Relaxed structures from a DFT study of gaseous Mo(cod); name: (1,5-cyclooctadiene)molybdenum

They can include metastable forms and fragments. An ion may have rearranged or come apart. Learned potentials proposed many of the starting structures.

The neutral form of Mo(cod) (8 C, 12 H and 1 Mo atoms, triplet), relaxed in ωB97X-D3(BJ):
21
pbc="F F F"
Mo 0.563 -1.919 0.312
C -0.648 0.192 -1.524
C -1.797 -0.275 -0.6
C -1.289 -1.012 0.635
C -0.282 -0.454 1.549
C 0.316 0.94 1.34
C 1.613 0.903 0.498
C 1.678 -0.313 -0.42
C 0.611 -0.666 -1.367
H -0.988 0.168 -2.572
H -0.399 1.247 -1.323
H -2.446 0.58 -0.328
H -2.441 -0.977 -1.156
H -2.051 -1.65 1.116
H -0.407 -0.749 2.604
H -0.433 1.591 0.861
H 0.526 1.407 2.316
H 1.735 1.848 -0.065
H 2.48 0.844 1.178
H 2.699 -0.56 -0.758
H 0.962 -1.144 -2.297

The cation of Mo(cod) (8 C, 12 H and 1 Mo atoms, charge +1, quartet), relaxed in ωB97X-D3(BJ):
21
pbc="F F F"
Mo 0.637 -1.963 0.217
C -0.677 0.214 -1.504
C -1.817 -0.32 -0.609
C -1.368 -0.872 0.728
C -0.417 -0.32 1.56
C 0.302 0.991 1.303
C 1.649 0.844 0.561
C 1.684 -0.285 -0.459
C 0.612 -0.6 -1.383
H -1.022 0.194 -2.547
H -0.467 1.271 -1.286
H -2.571 0.467 -0.427
H -2.351 -1.125 -1.137
H -1.973 -1.695 1.141
H -0.311 -0.762 2.562
H -0.376 1.653 0.749
H 0.478 1.477 2.274
H 1.901 1.804 0.078
H 2.45 0.658 1.294
H 2.7 -0.541 -0.8
H 0.935 -1.091 -2.315

The anion of Mo(cod) (8 C, 12 H and 1 Mo atoms, charge -1, doublet), relaxed in ωB97X-D3(BJ):
21
pbc="F F F"
Mo 0.585 -1.941 0.322
C -1.245 0.422 1.021
C 0.079 0.674 1.783
C 1.228 -0.176 1.247
C 1.626 -0.18 -0.176
C 0.908 0.7 -1.208
C -0.271 -0.04 -1.887
C -0.823 -1.171 -1.023
C -1.28 -0.965 0.367
H -2.095 0.531 1.718
H -1.397 1.204 0.254
H 0.32 1.759 1.789
H -0.064 0.391 2.842
H 2.065 -0.277 1.962
H 2.712 -0.284 -0.349
H 0.549 1.628 -0.728
H 1.624 1.032 -1.981
H -1.058 0.686 -2.189
H 0.092 -0.498 -2.825
H -1.407 -1.913 -1.599
H -2.148 -1.582 0.661
